Relaxed structures from a DFT study of an O vacancy in amorphous InGaZnO4 (cooled at 3 K/ps)

They can include metastable forms and reference structures, such as a clean host or a free molecule. Learned potentials proposed many of the starting structures, and made any amorphous part.

A periodic cell (Ga24In24O95Zn24), relaxed in HSE06:
167
Lattice="12.9457 0 0 0 12.9457 0 0 0 12.9457" pbc="T T T"
Zn 3.473 4.864 0.014
O 2.291 6.302 0.067
Zn 3.394 7.894 0.094
In 11.21 8.35 0.118
O 5.452 1.16 0.158
O 8.255 12.925 0.22
Zn 1.041 2.416 0.284
O 5.251 7.864 0.346
O 12.502 6.62 0.447
In 2.234 10.387 0.693
Ga 4.63 12.442 0.672
O 5.149 4.347 0.837
O 9.537 7.413 0.771
Ga 12.045 4.84 0.934
Ga 9.828 0.58 0.98
Zn 12.371 11.397 1.019
Zn 7.218 1.768 1.25
O 12.339 9.451 1.412
O 7.688 9.98 1.421
In 4.289 2.439 1.546
In 6.371 5.881 1.466
O 4.329 10.747 1.532
Ga 9.446 3.759 1.625
Zn 5.818 9.35 1.603
O 10.932 12.378 1.827
In 1.17 6.799 1.926
Ga 8.673 8.514 1.925
O 2.423 8.579 1.903
O 1.21 11.601 2.015
O 3.779 0.458 2.079
O 0.892 1.912 2.11
O 0.601 4.833 2.147
O 9.165 1.931 2.195
O 7.923 4.579 2.155
O 7.139 7.599 2.338
O 10.979 4.342 2.398
Zn 1.931 0.408 2.583
O 6.075 2.134 2.742
Ga 1.242 3.411 3.07
O 3.128 3.487 3.074
Ga 11.914 9.094 3.148
O 2.943 6.315 3.176
O 9.983 9.01 3.222
O 5.674 5.655 3.55
O 12.899 7.591 3.503
Ga 3.257 8.1 3.548
O 4.92 8.86 3.498
Zn 4.475 10.859 3.555
Zn 11.058 12.102 3.681
Ga 3.963 4.947 3.844
Ga 5.844 0.873 4.015
Zn 1.111 11.215 3.994
O 12.243 10.62 4.095
O 5.921 11.999 4.089
In 7.686 4.723 4.172
Zn 9.257 1.706 4.265
Zn 11.412 4.376 4.281
In 6.504 7.648 4.329
O 1.323 0.207 4.586
O 0.151 3.348 4.589
O 8.456 6.61 4.588
Ga 9.32 9.626 4.843
O 2.92 10.905 4.786
O 9.484 3.583 4.888
O 11.038 0.71 4.993
O 7.513 1.045 5.028
O 4.337 1.299 5.01
O 7.501 9.441 5.029
O 9.459 11.486 4.956
O 2.434 8.05 5.176
Zn 7.385 11.783 5.338
In 0.483 7.077 5.45
O 11.431 5.969 5.453
In 0.135 1.579 5.596
O 3.934 4.448 5.635
O 6.753 4.163 5.842
Ga 9.783 6.761 5.83
In 3.033 12.786 5.877
Ga 3.873 2.689 6.158
O 10.012 8.571 6.172
O 5.973 7.346 6.295
Ga 10.396 12.424 6.309
Zn 6.863 2.304 6.384
O 0.191 8.826 6.498
In 2.131 9.552 6.542
O 2.272 1.903 6.703
Ga 9.432 3.856 6.757
In 5.43 5.421 6.866
O 0.89 5.819 7.052
In 7.019 9.075 7.077
O 11.468 11.21 7.124
O 9.146 5.633 7.187
O 7.539 11.246 7.199
O 1.828 11.5 7.221
O 11.176 3.597 7.281
O 5.213 2.477 7.442
Zn 11.981 5.358 7.406
O 8.296 2.719 7.633
O 4.33 12.759 7.637
O 9.897 0.532 7.699
O 12.827 1.092 7.663
In 11.487 9.126 7.678
O 5.326 9.801 8
Zn 5.96 11.69 8.17
Zn 11.124 1.983 8.331
O 3.822 5.728 8.303
O 11.395 7.07 8.261
O 2.656 8.507 8.397
In 12.939 11.964 8.365
In 1.61 1.818 8.72
In 1.898 6.439 8.73
O 7.899 8.162 8.691
Zn 3.068 11.81 8.745
O 6.425 5.355 8.792
Ga 4.975 1.375 8.939
In 8.337 6.085 9.055
Ga 4.322 8.864 9.143
Ga 7.738 2.814 9.346
O 0.157 10.08 9.31
O 10.34 9.54 9.418
In 9.345 12.468 9.372
O 3.397 1.738 9.73
O 1.551 12.698 9.657
Ga 4.905 5.729 9.754
O 5.733 12.779 9.83
O 1.321 3.504 9.896
Ga 8.625 9.227 10.016
O 3.579 10.386 10.005
O 11.382 12.402 10.035
O 6.132 2.43 10.108
O 8.678 4.196 10.094
Ga 11.209 7.026 10.051
O 11.366 2.589 10.197
Zn 1.742 9.468 10.193
O 8.57 1.289 10.269
O 5.031 7.565 10.33
O 8.254 11.097 10.348
O 12.257 5.575 10.517
O 9.473 6.921 10.624
Ga 12.662 3.813 10.742
In 11.675 10.42 10.864
Zn 3.085 3.133 10.959
Zn 4.734 11.474 11.035
O 4.47 4.64 11.135
O 12.142 8.212 11.182
Zn 11.835 0.895 11.286
In 6.835 0.774 11.528
In 9.585 2.928 11.529
In 0.88 6.81 11.488
O 7.556 8.916 11.525
Ga 1.53 12.563 11.532
O 0.701 1.171 11.822
Ga 6.285 7.67 11.771
Zn 6.199 3.971 11.986
O 2.094 8.935 12.044
O 0.33 11.266 12.181
O 7.004 5.994 12.263
O 3.121 12.03 12.35
Zn 8.997 6.092 12.353
O 10.245 10.175 12.38
O 6.006 11.652 12.397
O 7.639 2.763 12.536
In 8.111 10.85 12.539
O 10.653 1.535 12.647
O 12.8 3.797 12.571
O 2.902 2.994 12.901
O 10.01 4.488 12.931

A periodic cell (Ga24In24O95Zn24), relaxed in r2SCAN:
167
Lattice="12.9457 0 0 0 12.9457 0 0 0 12.9457" pbc="T T T"
O 10.104 4.514 0.008
Zn 1.077 2.482 0.133
O 2.38 6.317 0.059
In 11.233 8.443 0.125
O 8.31 12.871 0.077
Zn 3.443 7.921 0.217
O 5.304 7.9 0.403
O 12.53 6.696 0.492
Ga 4.566 12.474 0.583
O 9.579 7.464 0.8
Ga 9.798 0.601 0.915
O 5.184 4.384 0.917
Ga 12.116 4.887 0.899
In 2.278 10.42 0.873
Zn 12.334 11.415 0.926
O 12.369 9.51 1.45
O 7.7 9.997 1.392
Zn 7.325 2.435 1.495
In 4.246 2.441 1.579
In 6.336 5.977 1.559
Zn 5.856 9.416 1.64
O 4.34 10.768 1.557
Ga 9.598 3.832 1.68
O 10.914 12.4 1.774
O 3.784 0.431 2.046
O 0.922 1.94 1.965
O 0.706 4.826 2.05
In 1.228 6.811 1.988
O 2.489 8.575 1.986
Ga 8.705 8.565 1.959
O 1.135 11.67 2.019
O 7.929 4.467 2.15
O 9.253 1.99 2.174
O 11.095 4.456 2.435
O 7.205 7.629 2.446
Zn 1.924 0.447 2.571
O 6.004 2.108 2.733
Ga 1.25 3.393 3.018
O 3.13 3.436 3.135
O 3.087 6.271 3.078
Ga 11.898 9.123 3.182
O 9.967 9.075 3.274
O 12.889 7.607 3.501
O 4.999 8.891 3.54
O 5.736 5.637 3.628
Ga 3.383 8.038 3.567
Zn 4.531 10.891 3.578
Zn 11.049 12.097 3.624
Ga 4.019 4.898 3.854
Ga 5.926 0.838 4.032
Zn 1.087 11.257 4.022
O 12.237 10.643 4.146
In 7.699 4.741 4.215
O 5.987 11.969 4.173
Zn 9.366 1.714 4.258
Zn 11.436 4.382 4.35
O 0.173 3.353 4.537
In 6.622 7.782 4.471
O 1.361 0.247 4.562
O 8.465 6.632 4.668
O 2.926 10.89 4.736
O 11.118 0.738 4.899
O 7.598 1.118 4.937
O 9.521 3.612 4.877
Ga 9.288 9.669 4.939
O 4.373 1.235 4.982
O 9.468 11.536 4.966
O 2.462 7.937 5.116
O 7.486 9.581 5.258
O 11.43 6.011 5.435
In 0.488 7.082 5.453
Zn 7.411 11.763 5.507
In 0.189 1.625 5.628
O 3.963 4.381 5.644
O 6.821 4.064 5.886
Ga 9.805 6.805 5.9
In 3.042 12.761 5.901
Ga 3.948 2.614 6.147
O 10.16 8.599 6.137
O 5.852 7.258 6.314
Ga 10.444 12.502 6.253
Zn 6.962 2.162 6.441
In 2.327 9.521 6.442
O 0.377 8.803 6.582
O 2.348 1.865 6.744
Ga 9.402 3.84 6.765
In 5.451 5.303 6.879
O 0.85 5.61 6.877
O 11.422 11.235 7.135
O 11.187 3.6 7.193
O 9.19 5.63 7.24
O 1.797 11.458 7.174
O 5.273 2.316 7.439
Zn 11.914 5.361 7.354
O 7.663 12.209 7.403
In 6.113 8.977 7.471
O 10.055 0.746 7.554
In 11.596 9.163 7.637
O 12.908 1.153 7.702
O 8.291 2.762 7.74
O 4.329 12.565 7.665
O 3.789 8.801 7.784
O 11.484 7.084 8.181
Zn 6.062 11.483 8.178
Zn 11.222 2.063 8.347
In 12.932 12.025 8.335
O 3.828 5.47 8.367
In 1.787 5.637 8.653
O 7.67 8.068 8.726
Zn 3.046 11.537 8.716
In 1.701 1.823 8.81
O 6.449 5.215 8.788
Ga 4.964 1.123 8.87
In 9.027 12.674 9.025
In 8.344 6.077 9.105
O 0.026 10.149 9.325
Ga 7.567 2.894 9.394
O 10.323 9.206 9.444
O 1.167 3.742 9.461
Ga 3.583 8.392 9.539
O 1.62 12.631 9.621
O 3.465 1.663 9.794
Ga 4.947 5.578 9.794
Ga 8.495 9.262 9.847
O 2.109 7.32 9.909
O 11.253 12.532 9.893
O 5.74 12.589 9.851
Ga 11.282 7.253 9.974
O 6.018 2.263 10.119
O 3.355 10.185 10.133
O 11.35 2.786 10.177
O 8.521 1.374 10.261
O 8.442 4.238 10.296
O 12.65 5.837 10.324
O 8.446 11.099 10.257
O 4.992 7.408 10.414
Ga 12.685 4.003 10.629
O 9.655 6.731 10.632
Zn 1.303 9.868 10.732
In 11.362 10.592 10.73
Zn 4.695 11.331 10.991
Zn 11.783 0.951 11.168
O 4.684 4.512 11.227
O 12.213 8.355 11.214
Zn 4.125 2.458 11.38
In 9.582 2.95 11.52
O 7.546 8.943 11.462
Ga 1.522 12.646 11.489
In 6.859 0.749 11.604
O 0.702 1.306 11.586
In 0.901 7.012 11.679
Ga 6.29 7.683 11.78
O 0.268 11.324 12.027
Zn 6.422 4.164 12.107
O 2.004 8.959 12.285
O 12.898 3.949 12.448
O 7.098 6.075 12.378
Zn 9.089 6.138 12.388
O 5.947 11.65 12.409
O 3.048 12.001 12.351
O 10.265 10.264 12.45
In 8.128 10.833 12.477
O 10.702 1.577 12.624
O 7.639 2.75 12.597
O 5.13 1.258 12.768
O 2.96 2.983 12.897
Zn 3.515 4.837 12.851

A periodic cell (Ga24In24O95Zn24), relaxed in HSE06:
167
Lattice="12.9457 0 0 0 12.9457 0 0 0 12.9457" pbc="T T T"
O 10.079 4.506 0.004
Zn 1.086 2.491 0.136
O 2.376 6.306 0.062
In 11.241 8.451 0.114
O 8.307 12.855 0.066
Zn 3.436 7.905 0.231
O 5.301 7.908 0.4
O 12.543 6.7 0.504
Ga 4.557 12.481 0.572
O 9.594 7.479 0.784
Ga 9.788 0.594 0.908
O 5.198 4.389 0.913
Ga 12.136 4.895 0.912
In 2.3 10.416 0.879
Zn 12.344 11.412 0.934
O 12.352 9.507 1.446
O 7.703 9.974 1.371
Zn 7.331 2.438 1.502
In 4.243 2.442 1.567
In 6.355 5.965 1.568
Zn 5.852 9.421 1.627
O 4.338 10.779 1.563
Ga 9.601 3.829 1.674
O 10.914 12.405 1.768
O 3.761 0.444 2.009
O 0.93 1.954 1.972
In 1.235 6.812 2.001
O 2.493 8.569 1.992
Ga 8.709 8.555 1.954
O 1.149 11.653 2.016
O 0.705 4.837 2.076
O 9.255 1.99 2.166
O 7.939 4.457 2.174
O 11.097 4.455 2.423
O 7.224 7.606 2.454
Zn 1.913 0.445 2.562
O 5.987 2.066 2.701
Ga 1.26 3.396 3.027
O 3.138 3.447 3.122
O 3.08 6.277 3.111
Ga 11.902 9.116 3.175
O 9.975 9.063 3.267
O 12.902 7.612 3.51
O 5.004 8.886 3.536
O 5.741 5.628 3.619
Ga 3.385 8.042 3.577
Zn 4.538 10.887 3.594
Zn 11.044 12.094 3.62
Ga 4.027 4.898 3.854
Ga 5.929 0.838 4.037
Zn 1.094 11.257 4.024
O 12.242 10.64 4.127
In 7.709 4.764 4.228
O 5.993 11.973 4.176
Zn 9.36 1.73 4.26
Zn 11.446 4.392 4.342
O 0.174 3.333 4.538
In 6.634 7.801 4.471
O 1.364 0.244 4.566
O 8.464 6.641 4.691
O 2.933 10.899 4.757
O 11.119 0.732 4.908
O 7.588 1.152 4.927
O 9.522 3.626 4.886
Ga 9.312 9.665 4.931
O 4.372 1.225 4.984
O 9.484 11.53 4.972
O 2.449 7.975 5.113
O 7.513 9.583 5.216
O 11.439 6.02 5.433
In 0.494 7.108 5.464
Zn 7.413 11.719 5.505
In 0.184 1.606 5.613
O 3.982 4.371 5.64
O 6.824 4.099 5.89
Ga 9.816 6.811 5.908
In 3.037 12.763 5.908
Ga 3.956 2.606 6.146
O 10.173 8.602 6.139
O 5.836 7.27 6.295
Ga 10.451 12.495 6.26
Zn 6.966 2.196 6.434
In 2.323 9.529 6.461
O 0.378 8.813 6.595
O 2.354 1.865 6.737
Ga 9.413 3.855 6.772
In 5.447 5.322 6.871
O 0.861 5.643 6.885
O 11.437 11.235 7.14
O 11.184 3.614 7.215
O 9.205 5.641 7.249
O 1.789 11.46 7.179
Zn 11.927 5.372 7.348
O 5.276 2.297 7.429
O 7.669 12.182 7.4
In 6.079 8.95 7.504
O 10.057 0.726 7.568
In 11.6 9.166 7.646
O 12.916 1.152 7.684
O 8.299 2.773 7.735
O 4.312 12.564 7.665
O 3.755 8.779 7.801
O 11.503 7.096 8.189
Zn 6.054 11.483 8.171
Zn 11.225 2.061 8.342
In 12.928 12.03 8.345
O 3.828 5.463 8.364
In 1.8 5.625 8.651
O 7.67 8.06 8.73
Zn 3.026 11.548 8.723
In 1.704 1.835 8.783
O 6.44 5.266 8.771
Ga 4.956 1.118 8.866
In 9.012 12.663 9.018
In 8.339 6.072 9.099
O 0.013 10.161 9.338
Ga 7.583 2.856 9.394
O 10.323 9.203 9.445
O 1.151 3.74 9.45
Ga 3.557 8.392 9.558
O 1.606 12.657 9.622
O 3.458 1.686 9.77
Ga 4.947 5.592 9.787
Ga 8.495 9.256 9.842
O 5.72 12.582 9.846
O 2.112 7.284 9.927
O 11.256 12.532 9.895
Ga 11.287 7.241 9.978
O 6.025 2.244 10.102
O 3.336 10.185 10.134
O 11.342 2.789 10.184
O 8.454 11.092 10.249
O 8.513 1.352 10.258
O 8.419 4.223 10.291
O 12.644 5.83 10.346
O 4.983 7.415 10.421
Ga 12.678 3.999 10.636
O 9.656 6.711 10.612
In 11.342 10.6 10.715
Zn 1.274 9.876 10.766
Zn 4.687 11.33 10.993
Zn 11.776 0.958 11.173
O 4.701 4.516 11.213
O 12.218 8.337 11.217
Zn 4.129 2.459 11.367
O 7.534 8.947 11.45
In 9.568 2.952 11.522
Ga 1.512 12.644 11.491
In 6.852 0.744 11.607
O 0.688 1.289 11.625
In 0.9 7.001 11.688
Ga 6.286 7.687 11.784
O 0.262 11.324 12.021
Zn 6.438 4.175 12.099
O 2.007 8.959 12.301
O 3.038 11.995 12.348
O 7.099 6.088 12.39
Zn 9.094 6.146 12.381
O 10.262 10.252 12.426
O 5.939 11.653 12.412
O 12.888 3.949 12.457
In 8.132 10.825 12.469
O 10.668 1.573 12.612
O 7.633 2.74 12.593
O 5.125 1.256 12.746
Zn 3.536 4.838 12.838
O 2.97 2.99 12.892
